Relaxed structures: I4/mmm NbPd3(101) on P21/c TaON(100)

3 cells of NbPd3(101) on 2 of TaON(100), with [11-1] along [010]; the film is strained by +3.7% and −3.4% in the plane and +0.5% along its normal. The learned potential PET-MAD placed the film on the substrate, for up to three pairs of terminations. DFT then relaxed up to 6 Å on each side of the interface, with the rest of the substrate held and the rest of the film rigid, and the same atoms of each slab alone.

The interface (32 N, 12 Nb, 32 O, 36 Pd and 32 Ta atoms), relaxed in r2SCAN+rVV10:
144
Lattice="5.0313 0 0 0 10.3478 0 0 0 46.08" pbc="T T F"
O 1.169 0.209 6.509
O 1.349 2.797 6.508
O 1.169 5.383 6.509
O 1.349 7.971 6.508
Ta 2.158 1.402 7.651
Ta 0.357 3.987 7.654
Ta 2.158 6.575 7.651
Ta 0.357 9.161 7.654
N 3.767 0.172 8.241
N 3.779 2.757 8.244
N 3.767 5.346 8.241
N 3.779 7.931 8.244
N 1.295 0.059 8.995
N 1.22 2.645 8.996
N 1.295 5.233 8.995
N 1.22 7.819 8.996
Ta 4.754 1.399 9.61
Ta 2.793 3.986 9.608
Ta 4.754 6.573 9.61
Ta 2.793 9.16 9.608
O 3.395 2.288 10.736
O 4.152 4.875 10.735
O 3.395 7.462 10.736
O 4.152 10.049 10.735
O 0.858 1.373 11.389
O 1.659 3.96 11.388
O 0.858 6.547 11.389
O 1.659 9.134 11.388
Ta 2.291 2.242 12.493
Ta 0.225 4.829 12.493
Ta 2.291 7.416 12.493
Ta 0.225 10.003 12.493
N 3.742 0.995 13.224
N 3.805 3.582 13.224
N 3.742 6.169 13.224
N 3.805 8.756 13.224
N 1.29 0.886 13.783
N 1.226 3.473 13.783
N 1.29 6.06 13.783
N 1.226 8.647 13.783
Ta 4.807 2.226 14.514
Ta 2.74 4.813 14.514
Ta 4.807 7.4 14.514
Ta 2.74 9.987 14.514
O 4.168 0.496 15.639
O 3.379 3.083 15.639
O 4.168 5.67 15.639
O 3.379 8.257 15.639
O 0.864 2.208 16.257
O 1.652 4.795 16.257
O 0.864 7.382 16.257
O 1.652 9.969 16.257
Ta 0.225 0.478 17.381
Ta 2.291 3.065 17.381
Ta 0.225 5.652 17.381
Ta 2.291 8.239 17.381
N 3.742 1.818 18.112
N 3.805 4.405 18.112
N 3.742 6.992 18.112
N 3.805 9.579 18.112
N 1.29 1.709 18.671
N 1.226 4.296 18.671
N 1.29 6.883 18.671
N 1.226 9.47 18.671
Ta 2.74 0.463 19.402
Ta 4.807 3.049 19.402
Ta 2.74 5.636 19.402
Ta 4.807 8.223 19.402
O 4.172 1.327 20.523
O 3.378 3.924 20.518
O 4.16 6.52 20.532
O 3.384 9.097 20.536
O 0.875 3.039 21.138
O 1.639 5.63 21.141
O 1.648 0.452 21.162
O 0.878 8.218 21.152
Ta 0.226 1.343 22.278
Ta 2.288 3.939 22.258
Ta 0.24 6.532 22.264
Ta 2.295 9.125 22.289
N 3.736 2.668 22.921
N 3.806 5.276 22.939
N 3.829 0.072 22.992
N 3.752 7.866 23.018
N 1.271 0.025 23.644
N 1.259 2.621 23.591
N 1.265 5.229 23.599
N 1.269 7.792 23.602
Ta 4.81 3.967 24.185
Ta 2.745 1.381 24.274
Ta 2.755 6.573 24.274
Ta 4.851 9.123 24.305
O 3.847 2.604 25.439
O 3.467 5.004 25.401
O 4.093 7.555 25.509
O 3.719 10.303 25.525
Pd 2.008 8.285 26.55
Pd 1.117 1.804 26.577
Pd 0.519 4.769 26.703
Nb 2.79 3.782 26.863
Nb 3.128 0.335 27.397
Nb 4.805 7.327 27.4
Pd 2.355 6.193 28.226
Pd 0.625 9.8 28.199
Pd 4.325 2.696 28.388
Pd 3.227 8.664 29.094
Pd 1.693 1.778 29.229
Pd 4.837 5.251 29.206
Pd 2.449 4.209 30.024
Pd 0.776 7.701 30.014
Pd 4.159 0.713 30.086
Nb 3.303 6.605 30.877
Nb 1.651 10.1 30.907
Nb 5.012 3.191 30.971
Pd 2.53 2.148 31.812
Pd 0.823 5.615 31.778
Pd 4.174 9.02 31.785
Pd 0.027 1.124 32.665
Pd 3.381 4.574 32.665
Pd 1.704 8.023 32.665
Pd 2.56 0.104 33.548
Pd 0.883 3.553 33.548
Pd 4.237 7.002 33.548
Nb 3.411 2.52 34.425
Nb 1.734 5.969 34.425
Nb 0.057 9.418 34.425
Pd 0.936 1.486 35.294
Pd 4.291 4.936 35.294
Pd 2.613 8.385 35.294
Pd 3.47 0.468 36.15
Pd 1.793 3.917 36.15
Pd 0.116 7.367 36.15
Pd 4.323 2.882 37.008
Pd 2.646 6.331 37.008
Pd 0.969 9.781 37.008
Nb 1.845 1.866 37.961
Nb 0.168 5.315 37.961
Nb 3.522 8.764 37.961
Pd 4.37 0.8 38.747
Pd 2.693 4.25 38.747
Pd 1.016 7.699 38.747
Pd 0.229 3.305 39.595
Pd 3.583 6.754 39.595
Pd 1.906 10.203 39.595

The strained slab of I4/mmm NbPd3(101) alone (12 Nb and 36 Pd atoms), relaxed in r2SCAN+rVV10:
48
Lattice="5.0313 0 0 0 10.3478 0 0 0 26.88" pbc="T T F"
Pd 0.883 1.674 6.933
Pd 4.237 5.123 6.933
Pd 2.558 8.572 6.933
Nb 3.304 0.578 7.87
Nb 1.627 4.027 7.87
Nb 4.982 7.476 7.87
Pd 4.086 2.979 8.535
Pd 2.41 6.428 8.535
Pd 0.732 9.878 8.535
Pd 1.641 1.952 9.523
Pd 4.995 5.401 9.523
Pd 3.319 8.85 9.523
Pd 4.197 0.956 10.382
Pd 2.521 4.405 10.382
Pd 0.844 7.855 10.382
Nb 0.024 3.368 11.291
Nb 3.378 6.817 11.291
Nb 1.701 10.266 11.29
Pd 2.567 2.338 12.14
Pd 0.89 5.787 12.14
Pd 4.244 9.236 12.14
Pd 0.086 1.315 13.015
Pd 3.441 4.764 13.015
Pd 1.763 8.214 13.015
Pd 2.619 0.294 13.899
Pd 0.942 3.744 13.899
Pd 4.296 7.193 13.899
Nb 3.47 2.711 14.775
Nb 1.793 6.16 14.775
Nb 0.116 9.609 14.775
Pd 0.996 1.677 15.644
Pd 4.35 5.126 15.644
Pd 2.673 8.576 15.644
Pd 3.529 0.659 16.5
Pd 1.852 4.108 16.5
Pd 0.175 7.557 16.5
Pd 4.383 3.073 17.359
Pd 2.705 6.522 17.359
Pd 1.028 9.971 17.359
Nb 1.904 2.056 18.311
Nb 0.227 5.505 18.311
Nb 3.581 8.955 18.311
Pd 4.429 0.991 19.097
Pd 2.752 4.44 19.097
Pd 1.075 7.89 19.097
Pd 1.966 0.046 19.946
Pd 0.288 3.495 19.946
Pd 3.643 6.945 19.946

The interface (32 N, 12 Nb, 32 O, 36 Pd and 32 Ta atoms), relaxed in r2SCAN+rVV10:
144
Lattice="5.0313 0 0 0 10.3478 0 0 0 48" pbc="T T F"
O 1.169 0.209 7.366
O 1.349 2.797 7.365
O 1.169 5.383 7.366
O 1.349 7.971 7.365
Ta 2.158 1.402 8.508
Ta 0.357 3.987 8.511
Ta 2.158 6.575 8.508
Ta 0.357 9.161 8.511
N 3.767 0.172 9.098
N 3.779 2.757 9.101
N 3.767 5.346 9.098
N 3.779 7.931 9.101
N 1.295 0.059 9.852
N 1.22 2.645 9.854
N 1.295 5.233 9.852
N 1.22 7.819 9.854
Ta 4.754 1.399 10.467
Ta 2.793 3.986 10.466
Ta 4.754 6.573 10.467
Ta 2.793 9.16 10.466
O 3.395 2.288 11.593
O 4.152 4.875 11.592
O 3.395 7.462 11.593
O 4.152 10.049 11.592
O 0.858 1.373 12.246
O 1.659 3.96 12.245
O 0.858 6.547 12.246
O 1.659 9.134 12.245
Ta 2.291 2.242 13.35
Ta 0.225 4.829 13.35
Ta 2.291 7.416 13.35
Ta 0.225 10.003 13.35
N 3.742 0.995 14.081
N 3.805 3.582 14.081
N 3.742 6.169 14.081
N 3.805 8.756 14.081
N 1.29 0.886 14.64
N 1.226 3.473 14.64
N 1.29 6.06 14.64
N 1.226 8.647 14.64
Ta 4.807 2.226 15.372
Ta 2.74 4.813 15.372
Ta 4.807 7.4 15.372
Ta 2.74 9.987 15.372
O 4.168 0.496 16.496
O 3.379 3.083 16.496
O 4.168 5.67 16.496
O 3.379 8.257 16.496
O 0.864 2.208 17.114
O 1.652 4.795 17.114
O 0.864 7.382 17.114
O 1.652 9.969 17.114
Ta 0.225 0.478 18.238
Ta 2.291 3.065 18.238
Ta 0.225 5.652 18.238
Ta 2.291 8.239 18.238
N 3.742 1.818 18.969
N 3.805 4.405 18.969
N 3.742 6.992 18.969
N 3.805 9.579 18.969
N 1.29 1.709 19.528
N 1.226 4.296 19.528
N 1.29 6.883 19.528
N 1.226 9.47 19.528
Ta 2.74 0.463 20.259
Ta 4.807 3.049 20.259
Ta 2.74 5.636 20.259
Ta 4.807 8.223 20.259
O 4.172 1.323 21.37
O 3.376 3.918 21.383
O 4.168 6.49 21.393
O 3.37 9.072 21.372
O 1.642 0.433 22.002
O 0.885 3.028 22.002
O 1.637 5.612 22.035
O 0.867 8.185 22.009
Ta 0.233 1.343 23.105
Ta 2.292 3.934 23.134
Ta 2.275 9.083 23.119
Ta 0.224 6.512 23.156
N 3.804 0.047 23.758
N 3.759 2.657 23.751
N 3.736 7.819 23.81
N 3.803 5.235 23.851
N 1.209 0.021 24.477
N 1.293 2.594 24.477
N 1.249 5.196 24.547
N 1.301 7.796 24.483
Ta 2.757 1.27 24.995
Ta 4.819 3.89 25.085
Ta 2.747 6.532 25.149
Ta 4.809 9.1 25.116
O 4.309 7.367 26.147
O 3.933 2.313 26.22
O 3.28 9.985 26.245
O 3.661 4.937 26.39
Nb 4.853 6.246 27.696
Nb 1.983 9.679 27.761
Nb 3.459 3.22 27.886
Pd 2.249 7.234 28.305
Pd 0.981 4.006 28.44
Pd 4.471 0.506 28.521
Pd 1.892 1.526 29.184
Pd 4.923 8.327 29.243
Pd 3.37 5.098 29.588
Pd 2.606 9.395 30.25
Pd 4.393 2.575 30.27
Pd 0.881 5.98 30.322
Nb 0.15 0.122 31.082
Nb 1.805 3.535 31.164
Nb 3.496 7.062 31.234
Pd 2.685 1.154 31.971
Pd 0.99 8.073 32.004
Pd 4.374 4.577 32.082
Pd 0.191 2.131 32.901
Pd 1.874 5.627 32.909
Pd 3.562 9.103 32.903
Pd 2.742 3.197 33.78
Pd 4.419 6.646 33.78
Pd 1.065 10.095 33.78
Nb 3.593 0.78 34.656
Nb 0.239 4.23 34.656
Nb 1.916 7.679 34.656
Pd 1.094 1.819 35.533
Pd 2.771 5.268 35.533
Pd 4.448 8.717 35.533
Pd 3.646 2.842 36.389
Pd 0.291 6.292 36.389
Pd 1.969 9.741 36.389
Pd 4.497 0.417 37.243
Pd 1.142 3.866 37.243
Pd 2.819 7.315 37.243
Nb 2.009 1.46 38.252
Nb 3.686 4.909 38.252
Nb 0.331 8.359 38.252
Pd 4.57 2.479 38.969
Pd 1.215 5.928 38.969
Pd 2.893 9.377 38.969
Pd 0.409 0.081 39.888
Pd 2.086 3.53 39.888
Pd 3.763 6.979 39.888
Pd 2.924 1.085 40.63
Pd 4.601 4.534 40.63
Pd 1.247 7.984 40.63

The strained slab of I4/mmm NbPd3(101) alone (12 Nb and 36 Pd atoms), relaxed in r2SCAN+rVV10:
48
Lattice="5.0313 0 0 0 10.3478 0 0 0 25.92" pbc="T T F"
Nb 3.477 2.934 6.589
Nb 0.122 6.384 6.589
Nb 1.8 9.833 6.589
Pd 4.23 0.505 7.091
Pd 0.875 3.954 7.091
Pd 2.553 7.403 7.091
Pd 1.727 1.551 8.061
Pd 3.403 4.999 8.062
Pd 0.05 8.45 8.061
Pd 4.325 2.53 8.976
Pd 0.971 5.979 8.976
Pd 2.648 9.429 8.976
Nb 0.148 0.108 9.87
Nb 1.825 3.558 9.87
Nb 3.502 7.007 9.87
Pd 2.697 1.142 10.718
Pd 4.374 4.591 10.718
Pd 1.02 8.041 10.718
Pd 0.209 2.163 11.604
Pd 1.886 5.612 11.604
Pd 3.563 9.062 11.604
Pd 2.753 3.188 12.475
Pd 4.431 6.637 12.475
Pd 1.076 10.086 12.475
Nb 3.605 0.772 13.351
Nb 0.25 4.221 13.351
Nb 1.927 7.67 13.351
Pd 1.105 1.81 14.228
Pd 2.782 5.259 14.228
Pd 4.459 8.709 14.228
Pd 3.657 2.834 15.084
Pd 0.303 6.283 15.084
Pd 1.98 9.732 15.084
Pd 4.508 0.408 15.938
Pd 1.154 3.857 15.938
Pd 2.831 7.307 15.938
Nb 2.02 1.451 16.947
Nb 3.697 4.901 16.947
Nb 0.343 8.35 16.947
Pd 4.581 2.47 17.663
Pd 1.227 5.919 17.663
Pd 2.904 9.368 17.663
Pd 0.42 0.072 18.582
Pd 2.097 3.521 18.582
Pd 3.774 6.971 18.582
Pd 2.935 1.076 19.324
Pd 4.612 4.526 19.324
Pd 1.258 7.975 19.324

The interface (32 N, 12 Nb, 32 O, 36 Pd and 32 Ta atoms), relaxed in r2SCAN+rVV10:
144
Lattice="5.0313 0 0 0 10.3478 0 0 0 48" pbc="T T F"
O 1.169 0.209 7.281
O 1.349 2.797 7.281
O 1.169 5.383 7.281
O 1.349 7.971 7.281
Ta 2.158 1.402 8.423
Ta 0.357 3.987 8.426
Ta 2.158 6.575 8.423
Ta 0.357 9.161 8.426
N 3.767 0.172 9.014
N 3.779 2.757 9.016
N 3.767 5.346 9.014
N 3.779 7.931 9.016
N 1.295 0.059 9.768
N 1.22 2.645 9.769
N 1.295 5.233 9.768
N 1.22 7.819 9.769
Ta 4.754 1.399 10.383
Ta 2.793 3.986 10.381
Ta 4.754 6.573 10.383
Ta 2.793 9.16 10.381
O 3.395 2.288 11.509
O 4.152 4.875 11.508
O 3.395 7.462 11.509
O 4.152 10.049 11.508
O 0.858 1.373 12.162
O 1.659 3.96 12.16
O 0.858 6.547 12.162
O 1.659 9.134 12.16
Ta 2.291 2.242 13.265
Ta 0.225 4.829 13.265
Ta 2.291 7.416 13.265
Ta 0.225 10.003 13.265
N 3.742 0.995 13.996
N 3.805 3.582 13.996
N 3.742 6.169 13.996
N 3.805 8.756 13.996
N 1.29 0.886 14.556
N 1.226 3.473 14.556
N 1.29 6.06 14.556
N 1.226 8.647 14.556
Ta 4.807 2.226 15.287
Ta 2.74 4.813 15.287
Ta 4.807 7.4 15.287
Ta 2.74 9.987 15.287
O 4.168 0.496 16.411
O 3.379 3.083 16.411
O 4.168 5.67 16.411
O 3.379 8.257 16.411
O 0.864 2.208 17.029
O 1.652 4.795 17.029
O 0.864 7.382 17.029
O 1.652 9.969 17.029
Ta 0.225 0.478 18.153
Ta 2.291 3.065 18.153
Ta 0.225 5.652 18.153
Ta 2.291 8.239 18.153
N 3.742 1.818 18.884
N 3.805 4.405 18.884
N 3.742 6.992 18.884
N 3.805 9.579 18.884
N 1.29 1.709 19.444
N 1.226 4.296 19.444
N 1.29 6.883 19.444
N 1.226 9.47 19.444
Ta 2.74 0.463 20.175
Ta 4.807 3.049 20.175
Ta 2.74 5.636 20.175
Ta 4.807 8.223 20.175
O 4.178 1.321 21.288
O 3.373 3.917 21.282
O 4.17 6.509 21.297
O 3.38 9.088 21.301
O 1.645 0.439 21.932
O 0.879 3.031 21.915
O 1.638 5.623 21.926
O 0.88 8.204 21.937
Ta 0.249 1.323 23.047
Ta 2.272 3.917 23.029
Ta 0.25 6.519 23.055
Ta 2.261 9.087 23.071
N 3.758 2.668 23.65
N 3.806 0.068 23.719
N 3.802 5.256 23.677
N 3.752 7.843 23.727
N 1.304 2.588 24.373
N 1.243 5.171 24.4
N 1.279 7.759 24.433
N 1.224 10.344 24.41
Ta 2.81 1.349 24.981
Ta 4.748 3.935 24.981
Ta 2.81 6.519 25.004
Ta 4.723 9.137 25.115
O 4.11 2.332 26.061
O 3.617 4.973 26.16
O 3.915 7.584 26.203
O 3.459 10.171 26.213
Pd 1.489 9.621 27.516
Pd 2.949 2.828 27.727
Pd 4.827 6.286 27.701
Pd 4.111 0.29 28.393
Pd 0.577 3.778 28.506
Pd 2.332 7.173 28.462
Nb 1.464 1.373 29.273
Nb 3.135 4.831 29.332
Nb 4.96 8.293 29.263
Pd 4.007 2.372 30.226
Pd 0.654 5.867 30.239
Pd 2.366 9.329 30.17
Pd 1.491 3.431 31.099
Pd 3.198 6.92 31.085
Pd 4.848 10.323 31.05
Pd 2.369 1.001 31.943
Pd 4.04 4.464 31.929
Pd 0.718 7.922 31.934
Nb 4.917 2.036 32.805
Nb 1.575 5.5 32.811
Nb 3.253 8.948 32.802
Pd 2.428 3.078 33.686
Pd 4.106 6.527 33.686
Pd 0.751 9.977 33.686
Pd 3.289 0.648 34.57
Pd 4.966 4.097 34.57
Pd 1.612 7.547 34.57
Pd 0.79 1.669 35.454
Pd 2.467 5.118 35.454
Pd 4.144 8.567 35.454
Nb 3.34 2.695 36.279
Nb 5.017 6.145 36.279
Nb 1.663 9.594 36.279
Pd 4.195 0.289 37.197
Pd 0.841 3.739 37.197
Pd 2.518 7.188 37.197
Pd 1.713 1.287 38.052
Pd 3.39 4.736 38.052
Pd 0.036 8.186 38.052
Pd 4.291 2.315 39.047
Pd 0.937 5.764 39.047
Pd 2.614 9.214 39.047
Nb 1.784 3.345 39.683
Nb 3.461 6.794 39.683
Nb 0.107 10.243 39.683
Pd 2.454 1.006 40.657
Pd 4.131 4.455 40.657
Pd 0.777 7.905 40.657

The strained slab of I4/mmm NbPd3(101) alone (12 Nb and 36 Pd atoms), relaxed in r2SCAN+rVV10:
48
Lattice="5.0313 0 0 0 10.3478 0 0 0 26.88" pbc="T T F"
Pd 3.112 2.9 6.935
Pd 4.789 6.349 6.935
Pd 1.435 9.799 6.935
Pd 4.02 0.393 7.775
Pd 0.665 3.842 7.775
Pd 2.342 7.291 7.775
Nb 1.517 1.457 8.563
Nb 3.194 4.907 8.563
Nb 4.871 8.356 8.563
Pd 4.038 2.487 9.507
Pd 0.684 5.936 9.507
Pd 2.361 9.385 9.507
Pd 4.89 0.069 10.372
Pd 1.536 3.518 10.372
Pd 3.213 6.967 10.372
Pd 2.403 1.087 11.225
Pd 4.08 4.536 11.225
Pd 0.726 7.986 11.225
Nb 4.949 2.118 12.093
Nb 1.595 5.567 12.093
Nb 3.272 9.017 12.093
Pd 2.46 3.151 12.977
Pd 4.137 6.6 12.977
Pd 0.783 10.05 12.977
Pd 3.32 0.721 13.861
Pd 4.997 4.17 13.861
Pd 1.643 7.62 13.861
Pd 0.822 1.742 14.745
Pd 2.499 5.191 14.745
Pd 4.176 8.64 14.745
Nb 3.371 2.768 15.57
Nb 0.017 6.218 15.57
Nb 1.694 9.667 15.57
Pd 4.226 0.362 16.488
Pd 0.872 3.812 16.488
Pd 2.549 7.261 16.488
Pd 1.744 1.36 17.344
Pd 3.421 4.809 17.344
Pd 0.067 8.259 17.344
Pd 4.323 2.388 18.338
Pd 0.969 5.838 18.338
Pd 2.646 9.287 18.338
Nb 1.815 3.418 18.974
Nb 3.492 6.867 18.974
Nb 0.138 10.317 18.974
Pd 2.485 1.079 19.949
Pd 4.162 4.529 19.949
Pd 0.808 7.978 19.949
